Relaxed structures: amorphous Zn75In9W9Sn7 oxide

A learned potential made each cell by melting and quenching, and DFT then relaxed it at 0 K.

A cell of the glass, with its volume free (In4O57Sn3W4Zn33), relaxed in r2SCAN+rVV10:
101
Lattice="10.7502 0 0 0 10.7502 0 0 0 10.7502" pbc="T T T"
Zn 9.47 2.713 0.192
O 1.779 4.575 0.322
O 9.077 9.242 0.322
Zn 1.332 0.823 0.679
Zn 6.322 3.447 0.695
O 9.934 6.666 0.681
W 7.753 10.472 0.697
W 4.727 0.889 0.797
O 1.361 9.644 0.818
Zn 3.522 4.976 1.025
Zn 3.085 8.872 0.999
Zn 6.014 8.008 1.119
O 8.928 1.016 1.191
Zn 10.687 8.465 1.193
O 4.379 2.548 1.459
O 6.45 1.085 1.732
In 8.587 5.216 1.697
O 4.298 7.702 1.906
O 9.835 3.51 1.992
Zn 1 3.821 1.971
O 7.151 6.694 1.986
O 3.976 10.552 1.989
O 7.224 9.418 2.112
O 1.735 2.022 2.222
O 6.805 4.079 2.467
Zn 9.189 1.949 2.934
O 3.877 4.836 2.903
Zn 5.698 5.645 2.997
Zn 3.568 2.794 3.213
O 0.062 8.412 3.19
O 0.923 5.138 3.473
Zn 7.738 7.569 3.644
O 10.26 0.431 3.696
Zn 6.085 0.584 3.661
O 9.128 5.982 3.683
Zn 4.66 8.28 3.713
Zn 1.397 1.339 3.971
O 7.796 1.53 4.137
Zn 6.48 3.148 4.077
O 4.874 2.081 4.54
O 6.053 6.914 4.464
W 10.38 9.518 4.479
In 2.753 5.36 4.623
O 8.572 9.08 4.662
O 5.376 9.849 4.676
O 2.307 2.97 4.838
W 10.29 5.101 4.786
O 10.025 3.318 4.93
O 3.373 7.349 4.915
O 1.492 10.324 4.869
O 7.457 3.755 5.604
Zn 2.087 8.487 5.699
Zn 7.086 9.668 5.811
O 4.366 4.694 5.893
O 1.051 5.652 5.89
Sn 8.526 2.1 5.996
O 0.14 8.597 6.039
O 9.385 5.803 6.242
Zn 5.044 6.937 6.16
Zn 4.332 10.358 6.194
Sn 3.684 2.79 6.339
Zn 1.124 0.544 6.609
O 7.208 0.645 6.576
O 10.024 0.907 6.6
O 3.006 0.938 6.824
Zn 6.154 4.439 6.783
O 6.626 8.219 6.951
Zn 8.033 6.935 7.14
O 3.201 8.972 7.175
O 5.372 2.756 7.557
Zn 0.128 6.023 7.614
O 8.354 2.464 8.088
O 7.214 5.386 8.079
O 4.705 6.724 8.077
O 5.136 10.625 8.095
O 2.775 3.386 8.157
Zn 0.082 8.711 8.208
Sn 6.606 1.282 8.393
O 9.368 7.552 8.395
O 0.823 10.427 8.416
Zn 3.004 7.345 8.543
Zn 9.84 0.884 8.676
In 2.931 10.411 8.748
Zn 8.628 4.282 8.772
In 5.587 8.703 8.765
O 10.533 4.61 8.935
O 1.207 7.122 8.874
Zn 1.258 3.348 9.29
Zn 4.322 3.307 9.266
Zn 5.907 5.868 9.41
O 8.012 0.233 9.51
O 3.695 8.74 9.859
O 0.212 1.87 10.087
O 5.729 2.057 10.072
Zn 8.641 7.506 10.15
O 6.703 7.554 10.1
Zn 0.557 5.903 10.31
O 3.236 0.944 10.358
O 4.94 4.69 10.527
O 8.085 4.05 10.679
O 5.908 10.219 10.727

A cell of the glass, with its volume free (In4O57Sn3W4Zn33), relaxed in r2SCAN+rVV10:
101
Lattice="10.7675 0 0 0 10.7675 0 0 0 10.7675" pbc="T T T"
O 4.997 0.457 0.013
O 1.522 10.524 0.267
Zn 4.894 7.651 0.437
Zn 8.458 1.545 0.724
O 6.042 6.079 0.657
Zn 6.624 10.192 0.662
O 10.363 2.083 0.78
O 3.132 8.136 0.769
O 0.075 6.971 1.063
Zn 6.283 4.233 1.151
In 2.069 6.659 1.559
O 6.152 8.679 1.628
Zn 4.96 1.386 1.676
Zn 2.728 9.746 1.669
O 9.192 10.337 1.713
Zn 0.792 3.309 1.789
Zn 10.08 8.6 1.849
Zn 0.202 0.527 1.9
In 9.261 5.57 1.857
O 6.965 0.942 2.128
O 2.101 4.71 2.208
O 5.242 3.151 2.419
Zn 6.673 6.888 2.455
O 0.98 9.612 2.606
O 7.443 4.948 2.742
O 8.68 7.443 2.712
O 4.115 10.575 2.75
O 2.865 2.001 3.105
Zn 3.655 3.923 3.115
O 10.375 4.359 3.195
O 0.186 1.871 3.429
Zn 5.319 9.13 3.377
Sn 8.161 10.687 3.429
O 2.245 7.184 3.645
Zn 6.537 2.643 3.863
O 5.34 7.272 3.992
O 8.37 1.825 4.202
In 1.122 5.466 4.308
W 3.517 0.886 4.357
In 1.1 8.821 4.516
O 9.604 9.634 4.465
O 6.774 9.831 4.535
Zn 9.07 7.71 4.585
W 10.018 2.789 4.735
Zn 7.509 5.209 4.651
O 5.184 1.288 4.841
O 3.091 4.719 4.793
O 2.91 9.97 4.9
Zn 3.831 6.515 5.068
O 6.122 3.969 5.222
O 0.061 7.087 5.256
O 8.887 4.041 5.421
O 0.659 3.794 5.622
O 7.828 6.841 5.737
O 2.616 1.655 5.785
Zn 6.104 7.685 5.848
O 10.218 1.551 6.132
Zn 2.789 3.57 6.295
Zn 9.685 10.189 6.315
Zn 6.252 10.692 6.364
O 0.76 9.648 6.555
O 5.105 6.115 6.72
O 2.696 7.284 6.718
O 5.171 9.085 6.685
Zn 3.247 9.17 6.668
Zn 1.211 0.868 6.8
Sn 5.978 4.336 7.149
O 8.104 10.718 7.167
Zn 0.842 7.409 7.258
Zn 10.74 4.3 7.485
Zn 8.545 6.628 7.505
Zn 8.66 1.757 7.622
O 4.194 3.623 7.717
O 5.335 0.605 8.006
O 6.993 2.756 7.988
O 1.829 3.932 8.012
O 10.356 6.103 7.964
Zn 4.062 6.908 8.175
O 7.247 5.368 8.357
O 2.886 9.669 8.526
O 1.554 1.104 8.644
O 9.747 3.033 8.593
Zn 4.917 9.701 8.785
Zn 8.437 9.782 8.953
O 8.437 7.896 9.096
O 10.246 10.555 9.066
O 0.76 8.253 9.219
O 5.304 7.913 9.322
W 1.239 10.046 9.327
W 3.089 3.95 9.393
Sn 5.995 1.732 9.497
Zn 8.295 4.046 9.483
Zn 0.327 2.188 9.725
O 3.286 5.695 9.703
Zn 7.002 6.738 9.834
Zn 10.127 6.908 9.857
O 7.602 0.392 10.039
O 4.589 3.161 10.14
O 1.846 3.338 10.57
O 8.916 5.502 10.614
O 7.223 2.949 10.765

A cell of the glass, with its volume free (In4O57Sn3W4Zn33), relaxed in r2SCAN+rVV10:
101
Lattice="10.7675 0 0 0 10.7675 0 0 0 10.7675" pbc="T T T"
Zn 0.277 6.298 0.103
Zn 7.791 0.726 0.152
Zn 2.484 2.463 0.346
O 8.778 2.48 0.273
Zn 10.467 3.414 0.283
O 7.082 5.01 0.324
O 8.654 7.988 0.397
O 1.934 5.032 0.474
O 5.925 9.881 0.837
O 4.805 5.466 0.878
Zn 4.222 10.684 0.959
O 10.643 9.654 1.582
O 2.611 9.801 1.567
O 2.791 7.142 1.651
O 3.23 3.322 1.802
W 3.13 5.342 1.821
W 1.344 8.598 1.785
O 8.224 0.46 2.035
W 6.504 4.999 2.027
O 10.65 6.821 2.002
O 10.704 3.206 2.248
O 6.322 3.132 2.333
Zn 8.786 7.684 2.264
In 8.517 2.545 2.445
Zn 6.518 10.515 2.564
O 8.314 4.65 2.725
O 6.853 6.685 2.717
O 4.608 0.606 2.779
O 4.826 4.994 3.202
In 10.45 5.097 3.203
Zn 9.691 10.639 3.207
In 4.443 2.623 3.382
O 2.128 5.324 3.41
O 1.348 8.376 3.614
Zn 0.891 2.283 3.759
O 9.004 8.856 3.784
O 4.254 7.859 3.948
Zn 4.321 9.77 3.895
O 0.529 0.442 4.008
O 8.456 1.684 4.392
Zn 2.584 7.107 4.431
O 6.262 10.137 4.463
O 2.658 2.468 4.561
In 5.624 6.543 4.63
Zn 10.526 8.194 4.779
O 10.642 3.594 4.959
O 10.341 6.253 4.964
Zn 6.706 1.075 5.189
Zn 7.671 9.049 5.172
O 5.186 2.39 5.381
O 3.185 9.915 5.499
O 7.222 7.219 5.719
Zn 1.094 0.007 5.781
O 7.844 4.199 5.774
Zn 1.114 4.868 5.782
Zn 8.667 5.92 5.883
Sn 9.179 2.619 6.062
O 5.016 5.155 6.09
O 2.078 6.539 6.188
Sn 3.228 2.385 6.454
O 0.281 9.042 6.465
O 10.365 1.09 6.756
Sn 6.175 3.656 6.835
O 7.353 1.851 6.901
O 4.658 8.03 6.905
O 7.991 9.598 7.01
O 1.958 3.759 7.14
Zn 3.728 6.108 7.107
W 3.852 9.584 7.155
O 2.492 0.691 7.315
Zn 0.481 7.311 7.285
O 9.268 6.739 7.641
Zn 7.493 7.771 7.645
Zn 9.78 10.095 7.598
O 5.156 10.674 7.738
O 4.509 2.914 7.901
O 9.53 3.298 8.009
Zn 7.213 0.308 8.146
Zn 9.956 5.092 8.394
Zn 0.051 1.876 8.525
O 6.729 4.517 8.552
O 2.764 9.068 8.553
O 0.941 6.113 8.766
Zn 2.103 4.492 8.954
O 3.652 5.886 9.018
Zn 1.962 0.034 9.235
Zn 4.81 1.535 9.2
O 0.084 10.686 9.249
O 6.66 7.272 9.305
Zn 2.461 7.317 9.509
O 6.606 1.606 9.648
Zn 7.719 3.287 9.636
Zn 5.495 5.656 9.622
O 8.203 10.122 9.601
O 1.156 2.873 9.82
Zn 8.236 6.372 10.154
O 3.346 0.921 10.293
O 9.675 5.093 10.345
Zn 6.926 8.8 10.465
Zn 9.864 9.482 10.494
O 1.116 8.084 10.68

A cell of the glass, with its volume free (In4O57Sn3W4Zn33), relaxed in r2SCAN+rVV10:
101
Lattice="10.67 0 0 0 10.67 0 0 0 10.67" pbc="T T T"
Zn 0.159 6.185 0.201
Zn 4.904 7.116 0.336
Zn 1.343 1.138 0.434
O 8.958 6.795 0.374
Zn 2.34 4.341 0.456
O 5.122 0.098 0.703
Zn 4.533 2.146 0.856
O 6.547 8.225 0.862
W 6.811 10.111 1.013
O 2.644 2.459 1.1
O 1.087 7.857 1.125
Zn 7.107 3.634 1.238
Zn 9.406 1.783 1.424
O 0.742 4.843 1.394
O 7.645 0.972 1.504
Zn 3.536 9.633 1.486
Zn 10.634 9.37 1.816
O 6.704 5.567 1.872
O 8.546 9.168 1.932
O 0.232 0.635 2.02
O 3.427 5.063 1.97
O 4.141 7.886 1.993
Sn 7.95 7.112 2.097
Zn 2.482 6.833 2.167
O 5.595 2.986 2.362
O 8.68 3.227 2.525
Zn 10.14 4.463 2.755
In 2.538 3.335 3.04
O 6.118 10.116 3.023
O 2.519 9.795 3.161
In 5.213 5.021 3.261
Zn 5.622 1.336 3.396
O 9.418 6.21 3.433
O 3.581 1.405 3.518
Zn 5.106 8.249 3.718
O 10.321 8.739 3.781
Zn 0.098 1.234 3.858
O 1.528 6.474 3.866
O 7.142 7.755 3.863
O 0.657 3.158 3.951
In 8.014 9.696 4.035
Zn 7.889 2.545 4.136
O 8.995 0.779 4.392
O 4.526 6.594 4.523
O 3.741 4.058 4.578
W 2.967 0.082 4.651
W 0.158 7.315 4.75
Zn 7.961 6.278 4.922
O 6.701 4.934 5.03
O 6.255 1.874 5.163
O 1.276 0.385 5.278
O 4.071 9.341 5.28
Zn 2.55 5.482 5.417
Zn 10.561 3.756 5.711
O 8.813 3.017 5.775
Zn 4.57 2.858 5.903
O 9.255 7.352 5.916
O 1.19 8.264 5.909
O 0.457 5.588 5.994
O 7.289 9.944 6.022
O 3.788 1.074 6.067
Zn 5.119 5.689 6.158
Zn 5.646 0.23 6.37
Zn 8.67 1.064 6.39
Zn 7.349 3.886 6.642
Zn 3.137 8.28 6.652
O 2.572 3.703 6.779
Zn 0.774 10.01 6.922
O 3.43 6.44 6.956
Zn 8.307 8.806 7.113
O 5.496 4.027 7.245
O 9.668 10.296 7.39
O 0.189 2.609 7.474
Zn 10.084 6.343 7.636
O 8.705 4.845 7.911
O 2.27 9.459 8.035
O 5.318 0.167 8.262
O 8.171 1.824 8.282
W 1.785 3.202 8.267
O 8.454 7.527 8.48
Zn 2.716 6.221 8.71
Zn 3.579 0.057 8.897
O 2.427 1.691 8.937
Sn 9.425 3.259 9.032
O 0.746 6.926 9.032
Zn 6.466 1.396 9.085
Zn 5.041 4.193 9.131
Zn 9.445 0.327 9.207
O 0.556 4.257 9.296
O 3.035 4.37 9.323
In 7.653 5.86 9.546
O 5.643 5.952 9.659
O 3.298 7.554 9.947
Sn 1.598 8.632 9.899
O 7.66 10.164 10.023
Zn 8.942 8.511 10.052
O 5.747 2.765 10.205
O 10.5 9.609 10.199
O 10.217 1.805 10.273
O 8.322 4.076 10.467
O 2.545 10.298 10.639

A cell of the glass, with its volume free (In4O57Sn3W4Zn33), relaxed in r2SCAN+rVV10:
101
Lattice="10.6901 0 0 0 10.6901 0 0 0 10.6901" pbc="T T T"
O 1.644 10.659 0.099
O 0.068 2.983 0.359
Zn 7.855 8.888 0.378
In 4.821 8.453 0.544
Zn 1.57 7.135 0.583
O 4.558 1.23 0.892
O 5.972 3.518 0.989
Zn 6.935 5.392 1.017
Zn 0.065 9.892 0.979
Zn 6.452 0.639 1.062
Zn 9.132 2.16 1.298
O 8.357 7.13 1.338
O 2.492 2.442 1.359
O 0.879 5.42 1.438
Zn 2.968 0.201 1.551
O 5.601 6.808 1.602
W 4.394 2.96 1.705
O 3.666 4.632 1.834
Zn 10.132 6.765 1.942
O 0.754 8.333 1.968
O 9.459 0.055 2.227
Sn 1.013 3.571 2.188
O 6.936 9.338 2.219
O 3.827 9.14 2.317
O 9.838 3.083 2.826
O 7.127 1.146 2.892
O 7.357 5.258 3.027
Sn 7.176 7.368 2.962
O 1.826 0.093 3.129
In 4.296 6.147 3.17
O 4.704 2.496 3.376
W 8.191 10.46 3.508
Sn 1.984 8.799 3.573
O 10.173 6.145 3.784
Zn 9.138 4.482 3.872
O 2.512 6.871 3.851
Zn 5.02 9.269 3.946
O 1.816 3.848 4.001
O 8.492 8.554 4.015
O 5.657 7.43 4.253
Zn 1.21 5.588 4.572
Zn 6.645 4.465 4.717
O 4.751 4.837 4.734
Zn 2.584 0.645 4.765
Zn 5.709 1.328 4.774
O 6.482 10.217 4.863
O 8.978 0.428 4.975
Zn 3.378 3.376 5.078
O 0.637 8.708 5.102
O 3.427 9.401 5.124
In 9.615 7.36 5.413
O 6.834 2.682 5.593
O 8.356 5.231 5.555
O 4.003 1.624 5.738
O 10.09 3.425 6.008
O 1.373 0.784 6.226
Zn 4.347 5.779 6.37
O 0.52 6.16 6.377
Zn 8.231 1.535 6.522
Zn 1.648 7.897 6.585
Zn 7.258 9.448 6.637
Zn 10.61 10.201 6.568
Zn 4.365 8.808 6.82
O 3.142 4.222 6.86
O 9.103 8.782 6.866
Zn 0.499 2.214 7.226
Zn 5.934 3.222 7.2
W 9.151 4.484 7.195
O 3.32 7.169 7.204
O 6.146 7.911 7.221
Zn 3.014 0.937 7.334
O 5.963 5.228 7.391
Zn 1.56 5.048 7.579
O 9.735 1.012 7.697
O 7.104 0.344 7.789
O 8.637 6.184 7.812
O 7.984 3.343 7.941
O 0.913 8.989 8.029
O 3.891 10.147 8.22
O 10.562 4.289 8.387
O 2.046 2.151 8.549
W 6.666 6.591 8.555
Zn 3.492 3.479 8.725
O 5.208 2.5 8.824
In 9.815 8.082 8.799
Zn 5.508 0.368 8.887
Zn 3.323 6.628 9.103
Zn 8.629 0.52 9.185
Zn 2.247 9.592 9.268
O 2.417 4.987 9.424
O 7.733 7.814 9.4
O 5.196 6.969 9.558
Zn 6.846 3.176 9.831
O 7.096 5.15 9.815
O 0.067 6.798 10.072
Zn 0.42 4.861 10.196
O 9.421 9.716 10.226
Zn 1.383 1.812 10.285
O 2.949 8.071 10.373
O 6.077 9.898 10.434
O 7.847 1.663 10.659

A cell of the glass, with its volume free (In4O57Sn3W4Zn33), relaxed in r2SCAN+rVV10:
101
Lattice="10.7024 0 0 0 10.7024 0 0 0 10.7024" pbc="T T T"
O 8.364 3.576 0.061
Sn 6.944 2.13 0.324
Zn 0.129 9.683 0.27
O 9.476 8.328 0.515
O 1.597 8.317 0.642
O 4.839 5.133 0.763
O 5.66 0.786 1.044
O 3.15 2.984 1.08
In 10.16 3.88 1.108
In 7.064 5.159 1.227
In 0.218 6.872 1.227
Zn 4.866 7.298 1.32
Zn 7.795 8.721 1.356
O 1.17 0.21 1.511
W 3.097 4.895 1.525
O 1.23 4.925 1.786
O 4.348 9.308 1.844
O 6.677 7.084 1.933
O 6.529 3.252 1.965
Zn 2.413 9.334 2.141
O 10.139 2.183 2.321
Zn 4.698 2.595 2.332
O 3.22 6.641 2.25
O 9.047 5.192 2.389
O 7.27 9.648 2.974
Zn 5.464 10.431 3.115
W 0.457 1.014 3.203
O 3.781 4.302 3.244
O 10.391 7.289 3.163
O 2.181 1.298 3.583
O 10.167 10.233 3.648
Zn 6.903 7.828 3.787
O 5.046 1.504 3.852
W 9.649 5.767 4.12
Zn 3.348 7.44 4.097
O 2.193 8.954 4.059
O 0.428 4.739 4.238
Zn 8.23 10.404 4.481
O 7.941 6.407 4.583
O 5.242 7.353 4.639
Zn 0.296 8.575 4.571
Zn 2.211 4.376 4.665
Zn 4.875 5.432 4.655
O 0.064 1.797 4.914
Zn 3.553 1.4 5.075
Zn 6.258 2.301 5.137
O 5.098 9.878 5.11
O 8.91 4.367 5.282
O 7.964 1.386 5.371
O 3.017 5.995 5.353
O 6.014 4.227 5.576
O 10.246 6.994 5.601
O 7.52 8.956 5.642
O 2.993 3.129 5.868
Sn 9.309 2.654 6.101
Zn 2.557 9.273 6.067
Zn 7.41 5.396 6.34
O 0.553 9.529 6.315
Zn 0.864 0.695 6.412
W 5.637 8.742 6.41
O 2.783 0.432 6.571
Zn 8.659 7.807 6.686
O 5.287 1.906 6.933
Zn 4.58 3.787 6.901
O 3.917 8.202 6.933
O 6.428 7.127 7.141
Zn 0.114 6.273 7.335
Zn 2.929 6.311 7.276
Zn 1.794 3.045 7.383
O 10.691 2.095 7.472
O 8.158 3.275 7.639
O 1.371 4.895 7.637
O 8.91 6.03 7.752
O 5.981 9.869 7.82
Zn 3.963 0.988 8.044
Zn 6.756 2.062 8.108
O 4.416 5.28 8.147
Zn 0.369 9.194 8.234
O 1.439 7.533 8.287
O 9.128 8.756 8.361
O 2.951 2.579 8.878
Zn 7.717 9.923 8.891
Zn 8.319 4.614 9.044
Zn 5.662 6.63 8.953
Zn 9.917 1.626 9.257
O 0.503 0.092 9.453
O 8.025 1.087 9.52
Zn 1.03 4.662 9.508
O 5.816 2.929 9.619
Zn 8.844 7.191 9.6
O 3.533 0.051 9.734
Zn 4.183 4.01 9.66
Zn 2.585 7.453 9.849
O 7.242 6.037 9.971
O 4.477 7.85 10.11
O 0.444 2.849 10.262
O 2.601 5.426 10.388
O 10.22 5.65 10.369
In 2.079 1.466 10.484
O 6.839 9.23 10.457
Sn 4.985 9.834 10.671
